Relaxed structures from a DFT study of atomic H adsorbed on Mo(110) precovered with 2.3 C6H6 per nm²

They can include metastable forms and reference structures, such as a clean host or a free molecule. Learned potentials proposed many of the starting structures, and made any amorphous part.

A slab (C24H25Mo100), relaxed in rev-vdW-DF2 with the first 50 atoms held:
149
Lattice="13.6343 0 0 -4.5448 12.8545 0 0 0 22.5" pbc="T T F"
Mo 0 0 6
Mo 2.727 0 6
Mo 5.454 0 6
Mo 8.181 0 6
Mo 10.907 0 6
Mo -0.909 2.571 6
Mo 1.818 2.571 6
Mo 4.545 2.571 6
Mo 7.272 2.571 6
Mo 9.998 2.571 6
Mo -1.818 5.142 6
Mo 0.909 5.142 6
Mo 3.636 5.142 6
Mo 6.363 5.142 6
Mo 9.089 5.142 6
Mo -2.727 7.713 6
Mo 0 7.713 6
Mo 2.727 7.713 6
Mo 5.454 7.713 6
Mo 8.181 7.713 6
Mo -3.636 10.284 6
Mo -0.909 10.284 6
Mo 1.818 10.284 6
Mo 4.545 10.284 6
Mo 7.272 10.284 6
Mo 0.909 1.286 8.226
Mo 3.636 1.286 8.226
Mo 6.363 1.286 8.226
Mo 9.089 1.286 8.226
Mo 11.816 1.286 8.226
Mo 0 3.856 8.226
Mo 2.727 3.856 8.226
Mo 5.454 3.856 8.226
Mo 8.181 3.856 8.226
Mo 10.907 3.856 8.226
Mo -0.909 6.427 8.226
Mo 1.818 6.427 8.226
Mo 4.545 6.427 8.226
Mo 7.272 6.427 8.226
Mo 9.999 6.427 8.226
Mo -1.818 8.998 8.226
Mo 0.909 8.998 8.226
Mo 3.636 8.998 8.226
Mo 6.363 8.998 8.226
Mo 9.089 8.998 8.226
Mo -2.727 11.569 8.226
Mo 0 11.569 8.226
Mo 2.727 11.569 8.226
Mo 5.454 11.569 8.226
Mo 8.181 11.569 8.226
Mo 4.558 2.566 10.433
Mo 12.718 2.562 10.435
Mo 0.91 5.139 10.435
Mo 6.369 5.132 10.437
Mo 2.726 7.724 10.432
Mo 8.2 7.723 10.429
Mo -0.931 10.287 10.447
Mo 4.54 10.278 10.432
Mo 9.984 10.283 10.446
Mo -1.811 12.846 10.431
Mo 6.361 12.85 10.43
Mo 5.445 0.024 10.455
Mo 13.632 0.003 10.477
Mo 1.823 2.566 10.473
Mo 7.263 2.562 10.464
Mo 9.997 2.58 10.486
Mo -1.81 5.121 10.461
Mo 3.641 5.134 10.476
Mo 9.076 5.153 10.452
Mo -2.7 7.696 10.481
Mo 0.022 7.709 10.457
Mo 5.462 7.707 10.46
Mo 1.793 10.298 10.477
Mo 7.255 10.285 10.459
Mo 3.645 12.84 10.454
Mo 2.713 11.528 12.549
Mo 6.376 1.249 12.574
Mo 0.913 1.3 12.561
Mo 9.092 1.292 12.633
Mo 2.768 3.849 12.569
Mo 10.913 3.902 12.564
Mo 10.008 6.436 12.604
Mo 4.51 6.487 12.578
Mo -1.822 8.977 12.592
Mo 0.908 8.972 12.568
Mo 3.649 8.977 12.576
Mo 6.376 8.969 12.555
Mo 9.062 9.018 12.586
Mo 8.174 11.545 12.643
Mo 3.637 1.272 12.684
Mo 11.829 1.272 12.719
Mo 0.016 3.858 12.678
Mo 5.488 3.886 12.693
Mo -0.897 6.412 12.737
Mo 1.823 6.409 12.713
Mo 7.273 6.442 12.665
Mo 0.029 11.55 12.73
Mo 5.428 11.539 12.701
Mo -2.697 11.573 12.693
Mo 8.192 3.838 12.752
H 10.316 8.148 13.764
C 2.091 0.45 14.641
C 1.626 4.692 14.639
C 5.713 5.766 14.603
C 9.412 0.042 14.775
C 4.555 0.267 14.814
C 10.245 1.238 14.756
C -0.842 4.854 14.84
C 8.17 5.616 14.826
H 4.824 6.393 14.838
C 6.898 11.485 14.766
C 7.735 12.682 14.768
H 1.215 1.066 14.921
C 3.382 1.098 14.872
C 11.677 1.134 14.916
C 6.765 3.549 14.903
C 0.337 4.034 14.865
H 2.512 4.083 14.904
C 8.082 4.16 14.929
C 5.563 4.333 14.87
C 1.754 6.12 14.909
C -0.762 6.309 14.919
C 6.988 6.423 14.863
C 0.562 6.914 14.874
C -1.399 11.07 14.867
C 5.47 11.6 14.924
C -0.08 11.669 14.912
C -2.589 11.865 14.884
H 8.378 0.142 15.115
H 5.506 0.705 15.145
H 9.795 2.163 15.117
H 7.35 10.552 15.115
H 11.848 4.404 15.176
H 9.111 6.072 15.161
H 0.639 7.959 15.201
H -1.483 10.028 15.196
H 8.734 12.581 15.185
H 6.7 2.527 15.287
H 7.016 7.427 15.292
H 3.425 2.055 15.394
H 0.314 3.073 15.382
H 4.683 3.974 15.406
H 2.649 6.518 15.387
H -1.571 6.854 15.413
H 4.911 10.793 15.396
H 0.733 11.121 15.393
H -3.467 11.452 15.382
H 12.202 1.904 15.483
H 8.865 3.658 15.503

A slab (C24H25Mo100), relaxed in rev-vdW-DF2 with the first 50 atoms held:
149
Lattice="13.6343 0 0 -4.5448 12.8545 0 0 0 22.5" pbc="T T F"
Mo 0 0 6
Mo 2.727 0 6
Mo 5.454 0 6
Mo 8.181 0 6
Mo 10.907 0 6
Mo -0.909 2.571 6
Mo 1.818 2.571 6
Mo 4.545 2.571 6
Mo 7.272 2.571 6
Mo 9.998 2.571 6
Mo -1.818 5.142 6
Mo 0.909 5.142 6
Mo 3.636 5.142 6
Mo 6.363 5.142 6
Mo 9.089 5.142 6
Mo -2.727 7.713 6
Mo 0 7.713 6
Mo 2.727 7.713 6
Mo 5.454 7.713 6
Mo 8.181 7.713 6
Mo -3.636 10.284 6
Mo -0.909 10.284 6
Mo 1.818 10.284 6
Mo 4.545 10.284 6
Mo 7.272 10.284 6
Mo 0.909 1.286 8.226
Mo 3.636 1.286 8.226
Mo 6.363 1.286 8.226
Mo 9.089 1.286 8.226
Mo 11.816 1.286 8.226
Mo 0 3.856 8.226
Mo 2.727 3.856 8.226
Mo 5.454 3.856 8.226
Mo 8.181 3.856 8.226
Mo 10.907 3.856 8.226
Mo -0.909 6.427 8.226
Mo 1.818 6.427 8.226
Mo 4.545 6.427 8.226
Mo 7.272 6.427 8.226
Mo 9.999 6.427 8.226
Mo -1.818 8.998 8.226
Mo 0.909 8.998 8.226
Mo 3.636 8.998 8.226
Mo 6.363 8.998 8.226
Mo 9.089 8.998 8.226
Mo -2.727 11.569 8.226
Mo 0 11.569 8.226
Mo 2.727 11.569 8.226
Mo 5.454 11.569 8.226
Mo 8.181 11.569 8.226
Mo 2.734 -0.001 10.433
Mo 10.91 0.016 10.43
Mo 4.554 2.562 10.427
Mo 12.712 2.572 10.431
Mo 0.909 5.143 10.435
Mo 6.37 5.14 10.437
Mo 2.719 7.721 10.428
Mo 8.195 7.717 10.434
Mo 4.535 10.282 10.434
Mo 9.992 10.269 10.436
Mo 5.47 0.004 10.481
Mo 1.825 2.572 10.473
Mo 7.251 2.57 10.467
Mo 9.971 2.591 10.486
Mo -1.81 5.122 10.459
Mo 3.638 5.142 10.472
Mo 9.079 5.156 10.457
Mo -2.697 7.694 10.481
Mo 0.022 7.715 10.464
Mo 5.449 7.712 10.469
Mo -0.926 10.293 10.452
Mo 1.802 10.281 10.48
Mo 7.264 10.289 10.455
Mo -4.539 12.85 10.457
Mo 3.658 12.85 10.458
Mo 0.839 1.293 12.579
Mo 6.38 1.288 12.572
Mo 9.103 1.271 12.589
Mo 11.838 1.27 12.567
Mo 2.751 3.832 12.568
Mo 10.925 3.859 12.582
Mo 10.01 6.438 12.592
Mo 4.527 6.455 12.564
Mo -1.829 8.984 12.6
Mo 0.888 8.994 12.572
Mo 6.426 8.998 12.58
Mo 9.06 9.03 12.59
Mo 8.181 11.572 12.575
Mo 3.618 1.264 12.678
Mo 8.203 3.837 12.746
Mo 0.01 3.859 12.702
Mo 5.467 3.866 12.685
Mo -0.893 6.432 12.736
Mo 1.818 6.414 12.688
Mo 7.267 6.423 12.691
Mo 3.656 9.019 12.681
Mo -2.74 11.578 12.671
Mo 0.004 11.574 12.745
Mo 2.716 11.559 12.747
Mo 5.473 11.569 12.67
H 10.307 8.143 13.76
C 1.897 0.391 14.605
C 1.585 4.65 14.64
C 5.7 5.647 14.625
C 5.39 9.905 14.613
H 0.997 0.998 14.848
C -1.623 11.011 14.844
C 4.375 12.149 14.813
C 4.351 0.203 14.872
C 3.188 1.045 14.851
C 6.723 3.404 14.866
C 0.291 4.021 14.895
H 2.465 4.032 14.904
C 8.051 3.993 14.931
C 5.537 4.213 14.875
C -0.876 4.853 14.858
C 8.157 5.442 14.87
C 1.745 6.085 14.882
C -0.773 6.306 14.919
H 4.819 6.267 14.884
C 6.994 6.277 14.887
C 0.558 6.892 14.858
C 4.098 9.257 14.857
H 6.29 9.299 14.86
C 2.94 10.104 14.884
C 5.548 11.329 14.87
C -0.294 11.608 14.923
C 3.042 11.554 14.916
C -2.8 11.822 14.875
H 9.014 0.342 15.135
H 5.281 0.64 15.247
H 6.64 2.368 15.21
H 11.81 4.412 15.189
H 9.104 5.883 15.2
H 0.639 7.932 15.196
H -1.713 9.967 15.17
H 2.01 9.672 15.265
H -3.728 11.43 15.295
H 6.476 11.719 15.294
H 3.214 1.992 15.394
H 0.237 3.046 15.38
H 8.849 3.429 15.419
H 4.647 3.848 15.389
H 2.634 6.457 15.393
H -1.571 6.87 15.408
H 7.046 7.256 15.367
H 4.069 8.309 15.399
H 0.474 11.054 15.466
H 2.281 12.113 15.465

A slab (C24H25Mo100), relaxed in rev-vdW-DF2 with the first 50 atoms held:
149
Lattice="13.6343 0 0 -4.5448 12.8545 0 0 0 22.5" pbc="T T F"
Mo 0 0 6
Mo 2.727 0 6
Mo 5.454 0 6
Mo 8.181 0 6
Mo 10.907 0 6
Mo -0.909 2.571 6
Mo 1.818 2.571 6
Mo 4.545 2.571 6
Mo 7.272 2.571 6
Mo 9.998 2.571 6
Mo -1.818 5.142 6
Mo 0.909 5.142 6
Mo 3.636 5.142 6
Mo 6.363 5.142 6
Mo 9.089 5.142 6
Mo -2.727 7.713 6
Mo 0 7.713 6
Mo 2.727 7.713 6
Mo 5.454 7.713 6
Mo 8.181 7.713 6
Mo -3.636 10.284 6
Mo -0.909 10.284 6
Mo 1.818 10.284 6
Mo 4.545 10.284 6
Mo 7.272 10.284 6
Mo 0.909 1.286 8.226
Mo 3.636 1.286 8.226
Mo 6.363 1.286 8.226
Mo 9.089 1.286 8.226
Mo 11.816 1.286 8.226
Mo 0 3.856 8.226
Mo 2.727 3.856 8.226
Mo 5.454 3.856 8.226
Mo 8.181 3.856 8.226
Mo 10.907 3.856 8.226
Mo -0.909 6.427 8.226
Mo 1.818 6.427 8.226
Mo 4.545 6.427 8.226
Mo 7.272 6.427 8.226
Mo 9.999 6.427 8.226
Mo -1.818 8.998 8.226
Mo 0.909 8.998 8.226
Mo 3.636 8.998 8.226
Mo 6.363 8.998 8.226
Mo 9.089 8.998 8.226
Mo -2.727 11.569 8.226
Mo 0 11.569 8.226
Mo 2.727 11.569 8.226
Mo 5.454 11.569 8.226
Mo 8.181 11.569 8.226
Mo 2.734 -0.001 10.433
Mo 10.91 0.016 10.43
Mo 4.553 2.561 10.427
Mo 12.712 2.572 10.432
Mo 0.909 5.143 10.435
Mo 6.37 5.139 10.437
Mo 2.719 7.721 10.428
Mo 8.194 7.716 10.435
Mo 4.535 10.282 10.434
Mo 9.991 10.268 10.436
Mo 5.47 0.003 10.48
Mo 1.825 2.571 10.472
Mo 7.251 2.57 10.467
Mo 9.971 2.591 10.486
Mo -1.81 5.121 10.459
Mo 3.638 5.142 10.471
Mo 9.079 5.156 10.457
Mo -2.697 7.693 10.481
Mo 0.021 7.715 10.463
Mo 5.448 7.711 10.47
Mo -0.926 10.292 10.452
Mo 1.802 10.28 10.481
Mo 7.263 10.288 10.455
Mo -4.539 12.849 10.457
Mo 3.658 12.85 10.458
Mo 0.837 1.288 12.581
Mo 6.38 1.288 12.572
Mo 9.103 1.271 12.589
Mo 11.838 1.268 12.568
Mo 2.748 3.827 12.568
Mo 10.925 3.859 12.583
Mo 10.011 6.438 12.592
Mo 4.525 6.452 12.565
Mo -1.828 8.984 12.601
Mo 0.889 8.993 12.571
Mo 6.424 8.994 12.58
Mo 9.057 9.026 12.589
Mo 8.176 11.569 12.574
Mo 3.616 1.26 12.677
Mo 8.203 3.837 12.747
Mo 0.012 3.857 12.702
Mo 5.463 3.863 12.682
Mo -0.892 6.433 12.737
Mo 1.817 6.415 12.687
Mo 7.265 6.418 12.694
Mo 3.657 9.019 12.684
Mo -2.744 11.575 12.67
Mo 0.004 11.574 12.743
Mo 2.714 11.559 12.747
Mo 5.47 11.57 12.67
H 10.304 8.139 13.759
C 1.873 0.365 14.609
C 1.578 4.637 14.639
C 5.692 5.635 14.626
C 5.379 9.895 14.611
C 3.162 1.025 14.849
C -1.635 10.99 14.83
C 4.37 12.143 14.82
C 4.329 0.189 14.875
H 0.97 0.966 14.854
C 6.707 3.388 14.862
C 0.283 4.011 14.895
H 2.457 4.017 14.903
C 8.037 3.973 14.932
C 5.525 4.202 14.874
C -0.882 4.846 14.851
C 8.147 5.421 14.875
C 1.741 6.071 14.881
C -0.775 6.299 14.919
H 4.812 6.257 14.885
C 6.987 6.261 14.889
C 0.557 6.881 14.867
C 4.085 9.252 14.86
H 6.276 9.286 14.857
C 2.929 10.103 14.882
C 5.541 11.32 14.869
C -0.308 11.593 14.919
C 3.036 11.553 14.918
C -2.816 11.796 14.874
H 9.013 0.335 15.144
H 6.62 2.351 15.203
H 11.801 4.407 15.181
H 9.096 5.859 15.207
H 0.641 7.919 15.207
H -1.72 9.943 15.152
H 5.254 0.63 15.256
H 1.997 9.673 15.261
H -3.742 11.394 15.29
H 6.47 11.705 15.294
H 3.183 1.971 15.394
H 0.226 3.035 15.379
H 8.832 3.405 15.42
H 4.631 3.837 15.382
H 2.632 6.439 15.392
H -1.573 6.863 15.409
H 7.042 7.238 15.371
H 4.052 8.304 15.401
H 0.459 11.043 15.467
H 2.275 12.113 15.463

A slab (C24H25Mo100), relaxed in rev-vdW-DF2 with the first 50 atoms held:
149
Lattice="13.6343 0 0 -4.5448 12.8545 0 0 0 22.5" pbc="T T F"
Mo 0 0 6
Mo 2.727 0 6
Mo 5.454 0 6
Mo 8.181 0 6
Mo 10.907 0 6
Mo -0.909 2.571 6
Mo 1.818 2.571 6
Mo 4.545 2.571 6
Mo 7.272 2.571 6
Mo 9.998 2.571 6
Mo -1.818 5.142 6
Mo 0.909 5.142 6
Mo 3.636 5.142 6
Mo 6.363 5.142 6
Mo 9.089 5.142 6
Mo -2.727 7.713 6
Mo 0 7.713 6
Mo 2.727 7.713 6
Mo 5.454 7.713 6
Mo 8.181 7.713 6
Mo -3.636 10.284 6
Mo -0.909 10.284 6
Mo 1.818 10.284 6
Mo 4.545 10.284 6
Mo 7.272 10.284 6
Mo 0.909 1.286 8.226
Mo 3.636 1.286 8.226
Mo 6.363 1.286 8.226
Mo 9.089 1.286 8.226
Mo 11.816 1.286 8.226
Mo 0 3.856 8.226
Mo 2.727 3.856 8.226
Mo 5.454 3.856 8.226
Mo 8.181 3.856 8.226
Mo 10.907 3.856 8.226
Mo -0.909 6.427 8.226
Mo 1.818 6.427 8.226
Mo 4.545 6.427 8.226
Mo 7.272 6.427 8.226
Mo 9.999 6.427 8.226
Mo -1.818 8.998 8.226
Mo 0.909 8.998 8.226
Mo 3.636 8.998 8.226
Mo 6.363 8.998 8.226
Mo 9.089 8.998 8.226
Mo -2.727 11.569 8.226
Mo 0 11.569 8.226
Mo 2.727 11.569 8.226
Mo 5.454 11.569 8.226
Mo 8.181 11.569 8.226
Mo 8.175 0.002 10.432
Mo 1.824 2.574 10.435
Mo 10.002 2.585 10.431
Mo 3.644 5.134 10.426
Mo 11.803 5.139 10.431
Mo -0.003 7.718 10.439
Mo 5.459 7.713 10.438
Mo 1.814 10.295 10.431
Mo 7.291 10.286 10.432
Mo 9.085 12.84 10.438
Mo 2.704 0.004 10.455
Mo 10.9 0.004 10.46
Mo -0.901 2.573 10.452
Mo 4.559 2.573 10.478
Mo 7.289 2.568 10.451
Mo 0.915 5.147 10.471
Mo 6.338 5.144 10.465
Mo 9.061 5.157 10.487
Mo -2.715 7.689 10.461
Mo 2.728 7.714 10.473
Mo 8.173 7.731 10.456
Mo -3.607 10.265 10.48
Mo -0.887 10.284 10.463
Mo 4.539 10.281 10.471
Mo 0.898 12.85 10.485
Mo 11.783 1.289 12.585
Mo -0.077 3.84 12.579
Mo 8.188 3.84 12.585
Mo 10.922 3.833 12.578
Mo 5.469 3.864 12.57
Mo 1.827 6.394 12.568
Mo 10.012 6.42 12.58
Mo 3.614 9.01 12.568
Mo 9.076 9 12.577
Mo -2.732 11.581 12.587
Mo -0.014 11.573 12.568
Mo 5.478 11.554 12.588
Mo 8.19 11.571 12.581
Mo 0.898 1.289 12.67
Mo 6.343 1.282 12.75
Mo 9.074 1.307 12.66
Mo 2.708 3.84 12.672
Mo -0.9 6.431 12.699
Mo 4.552 6.443 12.689
Mo 7.289 6.399 12.747
Mo -1.835 9.028 12.747
Mo 0.902 8.995 12.682
Mo 6.37 8.991 12.689
Mo 2.761 11.594 12.708
Mo 3.636 1.303 12.752
H 7.009 12.509 13.733
C 0.941 2.928 14.616
C 0.639 7.171 14.631
C 4.769 8.179 14.633
C 4.349 12.361 14.656
C 1.999 0.708 14.832
C 7.969 1.799 14.831
C 2.224 3.601 14.844
C 9.109 0.935 14.86
C 3.32 1.323 14.922
C 6.613 1.259 14.921
C 0.814 1.504 14.877
C 3.399 2.775 14.872
H 0.031 3.518 14.861
C 5.812 5.947 14.862
H 1.513 6.545 14.895
C 7.137 6.543 14.929
C -0.66 6.559 14.894
C 4.62 6.746 14.884
C -1.817 7.404 14.853
C 7.233 7.993 14.863
C 0.817 8.606 14.872
H 3.887 8.794 14.896
C 6.062 8.819 14.88
C -1.694 8.854 14.93
C -0.36 9.426 14.879
H 5.207 11.719 14.928
C 3.037 11.777 14.899
C 1.912 12.667 14.867
H -2.623 12.512 15.148
H 8.105 2.837 15.166
H 5.737 4.905 15.196
H 10.861 6.972 15.177
H 8.177 8.442 15.198
H -0.265 10.458 15.231
H 0.954 12.267 15.212
H -0.119 1.089 15.262
H 10.05 1.284 15.29
H 4.319 3.224 15.256
H 2.237 4.546 15.391
H -0.727 5.578 15.367
H 7.937 5.984 15.419
H 3.728 6.367 15.385
H 1.71 8.957 15.392
H -2.488 9.424 15.418
H 6.107 9.793 15.369
H 2.95 10.82 15.416
H 4.087 0.785 15.482
H 5.873 1.841 15.473
